Relaxed structures from a DFT study of the solute Ni on the (111) surface of Rh (Fm-3m); unreconstructed, with the B step (close-packed, with a triangular microfacet), on the vicinal (332) surface with terraces 12.3 Å wide, one Ni per 8.0 Å of step

They can include metastable forms, forms that only their symmetry keeps from distorting, and reference structures, such as a clean host or a free molecule. Many lattices were held, and may come from another functional.

A slab (1 Ni and 80 Rh atoms), relaxed in PBEsol with the first 39 atoms held:
81
Lattice="8.0059 0 0 0 12.5169 0 0 0 24.5" pbc="T T F"
Rh 1.334 7.965 5.52
Rh 4.003 7.965 5.52
Rh 6.672 7.965 5.52
Rh 0 10.241 5.922
Rh 2.669 10.241 5.922
Rh 5.337 10.241 5.922
Rh 1.334 0 6.325
Rh 4.003 0 6.325
Rh 6.672 0 6.325
Rh 0 2.276 6.727
Rh 2.669 2.276 6.727
Rh 5.337 2.276 6.727
Rh 1.334 4.552 7.129
Rh 4.003 4.552 7.129
Rh 6.672 4.552 7.129
Rh 0 6.827 7.532
Rh 2.669 6.827 7.532
Rh 5.337 6.827 7.532
Rh 1.334 9.103 7.934
Rh 4.003 9.103 7.934
Rh 6.672 9.103 7.934
Rh 0 11.379 8.336
Rh 2.669 11.379 8.336
Rh 5.337 11.379 8.336
Rh 1.334 1.138 8.738
Rh 4.003 1.138 8.738
Rh 6.672 1.138 8.738
Rh 0 3.414 9.141
Rh 2.669 3.414 9.141
Rh 5.337 3.414 9.141
Rh 1.334 5.69 9.543
Rh 4.003 5.69 9.543
Rh 6.672 5.69 9.543
Rh 0 7.965 9.945
Rh 2.669 7.965 9.945
Rh 5.337 7.965 9.945
Rh 1.334 10.241 10.348
Rh 4.003 10.241 10.348
Rh 6.672 10.241 10.348
Rh 0 12.511 10.733
Rh 2.669 12.51 10.735
Rh 5.337 12.51 10.735
Rh 1.336 2.27 11.146
Rh 6.67 2.27 11.146
Rh 4.003 2.269 11.152
Rh 0 4.531 11.556
Rh 2.668 4.529 11.551
Rh 5.338 4.529 11.551
Rh 1.334 6.792 11.959
Rh 4.003 6.791 11.959
Rh 6.672 6.792 11.959
Rh 0 9.092 12.341
Rh 2.67 9.086 12.344
Rh 5.336 9.086 12.344
Rh 1.325 11.355 12.747
Rh 4.003 11.365 12.75
Rh 6.681 11.355 12.747
Rh 0 1.107 13.123
Rh 2.668 1.108 13.127
Rh 5.338 1.108 13.127
Rh 1.335 3.402 13.539
Rh 4.003 3.412 13.54
Rh 6.671 3.402 13.539
Rh 0 5.729 14.015
Rh 2.662 5.727 14.011
Rh 5.344 5.727 14.011
Rh 1.324 7.994 14.325
Rh 4.003 7.972 14.335
Rh 6.682 7.994 14.325
Ni 0 10.24 14.646
Rh 2.667 10.234 14.706
Rh 5.339 10.234 14.706
Rh 4.003 0 15.112
Rh 1.324 12.5 15.101
Rh 6.682 12.5 15.101
Rh 0 2.236 15.5
Rh 2.66 2.235 15.499
Rh 5.345 2.235 15.499
Rh 4.003 4.447 15.858
Rh 1.334 4.454 15.857
Rh 6.671 4.454 15.857

A slab (1 Ni and 80 Rh atoms), relaxed in PBEsol with the first 39 atoms held:
81
Lattice="8.0059 0 0 0 12.5169 0 0 0 24.5" pbc="T T F"
Rh 1.334 7.965 5.52
Rh 4.003 7.965 5.52
Rh 6.672 7.965 5.52
Rh 0 10.241 5.922
Rh 2.669 10.241 5.922
Rh 5.337 10.241 5.922
Rh 1.334 0 6.325
Rh 4.003 0 6.325
Rh 6.672 0 6.325
Rh 0 2.276 6.727
Rh 2.669 2.276 6.727
Rh 5.337 2.276 6.727
Rh 1.334 4.552 7.129
Rh 4.003 4.552 7.129
Rh 6.672 4.552 7.129
Rh 0 6.827 7.532
Rh 2.669 6.827 7.532
Rh 5.337 6.827 7.532
Rh 1.334 9.103 7.934
Rh 4.003 9.103 7.934
Rh 6.672 9.103 7.934
Rh 0 11.379 8.336
Rh 2.669 11.379 8.336
Rh 5.337 11.379 8.336
Rh 1.334 1.138 8.738
Rh 4.003 1.138 8.738
Rh 6.672 1.138 8.738
Rh 0 3.414 9.141
Rh 2.669 3.414 9.141
Rh 5.337 3.414 9.141
Rh 1.334 5.69 9.543
Rh 4.003 5.69 9.543
Rh 6.672 5.69 9.543
Rh 0 7.965 9.945
Rh 2.669 7.965 9.945
Rh 5.337 7.965 9.945
Rh 1.334 10.241 10.348
Rh 4.003 10.241 10.348
Rh 6.672 10.241 10.348
Rh 0 12.51 10.734
Rh 2.669 12.51 10.735
Rh 5.337 12.51 10.735
Rh 1.333 2.269 11.143
Rh 4.003 2.27 11.145
Rh 6.673 2.269 11.143
Rh 0 4.531 11.556
Rh 2.667 4.531 11.551
Rh 5.339 4.531 11.551
Rh 1.33 6.784 11.962
Rh 4.003 6.792 11.952
Rh 6.676 6.784 11.962
Rh 0 9.077 12.343
Rh 2.67 9.079 12.346
Rh 5.336 9.079 12.346
Rh 1.337 11.361 12.748
Rh 6.669 11.361 12.748
Rh 4.003 11.37 12.752
Rh 0 1.106 13.123
Rh 2.667 1.121 13.127
Rh 5.339 1.121 13.127
Rh 1.326 3.412 13.528
Rh 4.003 3.403 13.543
Rh 6.68 3.412 13.528
Ni 0 5.725 13.955
Rh 2.67 5.718 13.997
Rh 5.336 5.718 13.997
Rh 1.322 7.96 14.325
Rh 4.003 7.965 14.326
Rh 6.684 7.96 14.325
Rh 0 10.231 14.713
Rh 2.66 10.223 14.712
Rh 5.346 10.223 14.712
Rh 1.338 0.005 15.111
Rh 6.668 0.005 15.111
Rh 4.003 12.513 15.108
Rh 0 2.245 15.486
Rh 2.659 2.259 15.502
Rh 5.347 2.259 15.502
Rh 1.302 4.489 15.81
Rh 6.704 4.489 15.81
Rh 4.003 4.471 15.855

A slab (1 Ni and 80 Rh atoms), relaxed in PBEsol with the first 39 atoms held:
81
Lattice="8.0059 0 0 0 12.5169 0 0 0 24.5" pbc="T T F"
Rh 1.334 7.965 5.52
Rh 4.003 7.965 5.52
Rh 6.672 7.965 5.52
Rh 0 10.241 5.922
Rh 2.669 10.241 5.922
Rh 5.337 10.241 5.922
Rh 1.334 0 6.325
Rh 4.003 0 6.325
Rh 6.672 0 6.325
Rh 0 2.276 6.727
Rh 2.669 2.276 6.727
Rh 5.337 2.276 6.727
Rh 1.334 4.552 7.129
Rh 4.003 4.552 7.129
Rh 6.672 4.552 7.129
Rh 0 6.827 7.532
Rh 2.669 6.827 7.532
Rh 5.337 6.827 7.532
Rh 1.334 9.103 7.934
Rh 4.003 9.103 7.934
Rh 6.672 9.103 7.934
Rh 0 11.379 8.336
Rh 2.669 11.379 8.336
Rh 5.337 11.379 8.336
Rh 1.334 1.138 8.738
Rh 4.003 1.138 8.738
Rh 6.672 1.138 8.738
Rh 0 3.414 9.141
Rh 2.669 3.414 9.141
Rh 5.337 3.414 9.141
Rh 1.334 5.69 9.543
Rh 4.003 5.69 9.543
Rh 6.672 5.69 9.543
Rh 0 7.965 9.945
Rh 2.669 7.965 9.945
Rh 5.337 7.965 9.945
Rh 1.334 10.241 10.348
Rh 4.003 10.241 10.348
Rh 6.672 10.241 10.348
Rh -0.001 12.51 10.736
Rh 2.669 12.51 10.736
Rh 5.337 12.51 10.735
Rh 1.334 2.27 11.143
Rh 4.003 2.269 11.146
Rh 6.671 2.269 11.146
Rh -0.001 4.53 11.554
Rh 2.669 4.53 11.554
Rh 5.337 4.531 11.553
Rh 1.334 6.79 11.961
Rh 4.004 6.789 11.96
Rh 6.671 6.789 11.96
Rh 2.669 9.083 12.345
Rh 5.337 9.082 12.348
Rh 8.005 9.083 12.345
Rh 4.003 11.361 12.748
Rh 6.671 11.361 12.748
Rh 1.334 11.364 12.751
Rh 0.001 1.112 13.127
Rh 2.668 1.112 13.127
Rh 5.337 1.111 13.124
Rh 1.334 3.401 13.529
Rh 4.001 3.403 13.537
Rh 6.674 3.403 13.537
Rh 0.011 5.712 14.016
Rh 2.658 5.712 14.016
Rh 5.337 5.72 14.013
Rh 1.334 7.972 14.328
Rh 4.002 7.974 14.332
Rh 6.672 7.974 14.332
Rh 0 10.234 14.716
Rh 2.669 10.234 14.716
Rh 5.337 10.243 14.716
Rh 1.334 0.01 15.114
Rh 4.002 0.008 15.112
Rh 6.672 0.008 15.112
Rh 5.337 2.244 15.502
Rh 0.009 2.255 15.499
Rh 2.659 2.255 15.499
Ni 1.334 4.424 15.759
Rh 4.001 4.454 15.852
Rh 6.674 4.454 15.852

A slab (1 Ni and 81 Rh atoms), relaxed in PBEsol with the first 39 atoms held:
82
Lattice="8.0059 0 0 0 12.5169 0 0 0 24.5" pbc="T T F"
Rh 1.334 7.965 5.52
Rh 4.003 7.965 5.52
Rh 6.672 7.965 5.52
Rh 0 10.241 5.922
Rh 2.669 10.241 5.922
Rh 5.337 10.241 5.922
Rh 1.334 0 6.325
Rh 4.003 0 6.325
Rh 6.672 0 6.325
Rh 0 2.276 6.727
Rh 2.669 2.276 6.727
Rh 5.337 2.276 6.727
Rh 1.334 4.552 7.129
Rh 4.003 4.552 7.129
Rh 6.672 4.552 7.129
Rh 0 6.827 7.532
Rh 2.669 6.827 7.532
Rh 5.337 6.827 7.532
Rh 1.334 9.103 7.934
Rh 4.003 9.103 7.934
Rh 6.672 9.103 7.934
Rh 0 11.379 8.336
Rh 2.669 11.379 8.336
Rh 5.337 11.379 8.336
Rh 1.334 1.138 8.738
Rh 4.003 1.138 8.738
Rh 6.672 1.138 8.738
Rh 0 3.414 9.141
Rh 2.669 3.414 9.141
Rh 5.337 3.414 9.141
Rh 1.334 5.69 9.543
Rh 4.003 5.69 9.543
Rh 6.672 5.69 9.543
Rh 0 7.965 9.945
Rh 2.669 7.965 9.945
Rh 5.337 7.965 9.945
Rh 1.334 10.241 10.348
Rh 4.003 10.241 10.348
Rh 6.672 10.241 10.348
Rh 2.669 12.506 10.736
Rh 5.338 12.507 10.737
Rh 8.005 12.507 10.737
Rh 1.335 2.267 11.142
Rh 4.002 2.267 11.142
Rh 6.672 2.268 11.148
Rh 2.669 4.529 11.555
Rh 5.34 4.529 11.555
Rh 8.004 4.529 11.555
Rh 1.33 6.797 11.95
Rh 4.007 6.797 11.95
Rh 6.672 6.792 11.953
Rh 0.004 9.08 12.35
Rh 5.333 9.08 12.35
Rh 2.669 9.08 12.358
Rh 1.337 11.361 12.756
Rh 4 11.361 12.756
Rh 6.672 11.354 12.755
Rh 2.669 1.111 13.129
Rh 5.34 1.112 13.135
Rh 8.003 1.112 13.135
Rh 1.329 3.388 13.532
Rh 4.008 3.388 13.532
Rh 6.672 3.398 13.542
Rh 2.669 5.676 13.924
Rh 5.349 5.719 14
Rh 7.994 5.719 14
Rh 6.672 7.972 14.329
Rh 1.333 7.965 14.378
Rh 4.005 7.965 14.378
Rh 0.005 10.231 14.717
Rh 2.669 10.235 14.734
Rh 5.333 10.231 14.717
Rh 1.334 0.015 15.119
Rh 4.003 0.015 15.119
Rh 6.672 12.499 15.118
Rh 0 2.262 15.509
Rh 2.669 2.269 15.508
Rh 5.337 2.262 15.509
Rh 1.342 4.519 15.865
Rh 3.995 4.519 15.865
Rh 6.672 4.473 15.862
Ni 2.669 6.674 16.086

A slab (1 Ni and 81 Rh atoms, net moment 0.9 μB), relaxed in PBEsol with the first 39 atoms held:
82
Lattice="8.0059 0 0 0 12.5169 0 0 0 24.5" pbc="T T F"
Rh 1.334 7.965 5.52
Rh 4.003 7.965 5.52
Rh 6.672 7.965 5.52
Rh 0 10.241 5.922
Rh 2.669 10.241 5.922
Rh 5.337 10.241 5.922
Rh 1.334 0 6.325
Rh 4.003 0 6.325
Rh 6.672 0 6.325
Rh 0 2.276 6.727
Rh 2.669 2.276 6.727
Rh 5.337 2.276 6.727
Rh 1.334 4.552 7.129
Rh 4.003 4.552 7.129
Rh 6.672 4.552 7.129
Rh 0 6.827 7.532
Rh 2.669 6.827 7.532
Rh 5.337 6.827 7.532
Rh 1.334 9.103 7.934
Rh 4.003 9.103 7.934
Rh 6.672 9.103 7.934
Rh 0 11.379 8.336
Rh 2.669 11.379 8.336
Rh 5.337 11.379 8.336
Rh 1.334 1.138 8.738
Rh 4.003 1.138 8.738
Rh 6.672 1.138 8.738
Rh 0 3.414 9.141
Rh 2.669 3.414 9.141
Rh 5.337 3.414 9.141
Rh 1.334 5.69 9.543
Rh 4.003 5.69 9.543
Rh 6.672 5.69 9.543
Rh 0 7.965 9.945
Rh 2.669 7.965 9.945
Rh 5.337 7.965 9.945
Rh 1.334 10.241 10.348
Rh 4.003 10.241 10.348
Rh 6.672 10.241 10.348
Rh 5.337 -0.001 10.727
Rh 2.671 12.51 10.739
Rh 8.004 12.51 10.739
Rh 1.334 2.269 11.147
Rh 4.007 2.274 11.144
Rh 6.668 2.274 11.144
Rh 0.001 4.529 11.553
Rh 2.667 4.529 11.553
Rh 5.337 4.528 11.552
Rh 1.334 6.797 11.965
Rh 4.003 6.789 11.958
Rh 6.671 6.789 11.958
Rh 0.002 9.085 12.348
Rh 2.667 9.085 12.348
Rh 5.337 9.082 12.345
Rh 1.334 11.358 12.771
Rh 4.003 11.362 12.751
Rh 6.671 11.362 12.751
Rh 0.003 1.109 13.128
Rh 2.666 1.109 13.128
Rh 5.337 1.104 13.134
Rh 1.334 3.401 13.536
Rh 4.004 3.4 13.538
Rh 6.671 3.4 13.538
Rh 2.67 5.712 14.01
Rh 5.337 5.719 14.008
Rh 8.004 5.712 14.01
Rh 1.334 7.973 14.34
Rh 3.999 7.956 14.329
Rh 6.675 7.956 14.329
Rh 2.743 10.196 14.733
Rh 5.337 10.234 14.721
Rh 7.931 10.196 14.733
Rh 3.997 0.002 15.123
Rh 6.678 0.002 15.123
Rh 1.334 0.063 15.148
Rh 2.677 2.252 15.504
Rh 5.337 2.252 15.506
Rh 7.998 2.252 15.504
Rh 1.334 4.465 15.858
Rh 4.002 4.459 15.863
Rh 6.673 4.459 15.863
Ni 1.334 10.68 16.566

A slab (1 Ni and 81 Rh atoms, net moment 0.2 μB), relaxed in PBEsol with the first 39 atoms held:
82
Lattice="8.0059 0 0 0 12.5169 0 0 0 24.5" pbc="T T F"
Rh 1.334 7.965 5.52
Rh 4.003 7.965 5.52
Rh 6.672 7.965 5.52
Rh 0 10.241 5.922
Rh 2.669 10.241 5.922
Rh 5.337 10.241 5.922
Rh 1.334 0 6.325
Rh 4.003 0 6.325
Rh 6.672 0 6.325
Rh 0 2.276 6.727
Rh 2.669 2.276 6.727
Rh 5.337 2.276 6.727
Rh 1.334 4.552 7.129
Rh 4.003 4.552 7.129
Rh 6.672 4.552 7.129
Rh 0 6.827 7.532
Rh 2.669 6.827 7.532
Rh 5.337 6.827 7.532
Rh 1.334 9.103 7.934
Rh 4.003 9.103 7.934
Rh 6.672 9.103 7.934
Rh 0 11.379 8.336
Rh 2.669 11.379 8.336
Rh 5.337 11.379 8.336
Rh 1.334 1.138 8.738
Rh 4.003 1.138 8.738
Rh 6.672 1.138 8.738
Rh 0 3.414 9.141
Rh 2.669 3.414 9.141
Rh 5.337 3.414 9.141
Rh 1.334 5.69 9.543
Rh 4.003 5.69 9.543
Rh 6.672 5.69 9.543
Rh 0 7.965 9.945
Rh 2.669 7.965 9.945
Rh 5.337 7.965 9.945
Rh 1.334 10.241 10.348
Rh 4.003 10.241 10.348
Rh 6.672 10.241 10.348
Rh 0 12.511 10.736
Rh 2.671 12.514 10.74
Rh 5.335 12.514 10.74
Rh 4.003 2.288 11.124
Rh 1.338 2.269 11.15
Rh 6.668 2.269 11.15
Rh 0 4.529 11.552
Rh 2.667 4.529 11.554
Rh 5.339 4.529 11.554
Rh 1.335 6.791 11.958
Rh 4.003 6.789 11.956
Rh 6.671 6.791 11.958
Rh 0 9.088 12.348
Rh 2.669 9.085 12.349
Rh 5.337 9.085 12.349
Rh 1.333 11.363 12.756
Rh 4.003 11.354 12.758
Rh 6.673 11.363 12.756
Rh 0 1.103 13.132
Rh 2.668 1.11 13.126
Rh 5.338 1.11 13.126
Rh 1.329 3.399 13.542
Rh 4.003 3.397 13.532
Rh 6.677 3.399 13.542
Rh 0 5.714 14.005
Rh 2.669 5.717 14.013
Rh 5.337 5.717 14.013
Rh 1.335 7.967 14.326
Rh 4.003 7.963 14.327
Rh 6.671 7.967 14.326
Rh 0 10.177 14.743
Rh 2.664 10.225 14.727
Rh 5.342 10.225 14.727
Rh 1.388 0.017 15.148
Rh 4.003 0.008 15.111
Rh 6.618 0.017 15.148
Rh 0 2.236 15.519
Rh 2.668 2.253 15.499
Rh 5.338 2.253 15.499
Rh 1.332 4.462 15.86
Rh 4.003 4.456 15.865
Rh 6.674 4.462 15.86
Ni 0 11.47 16.74
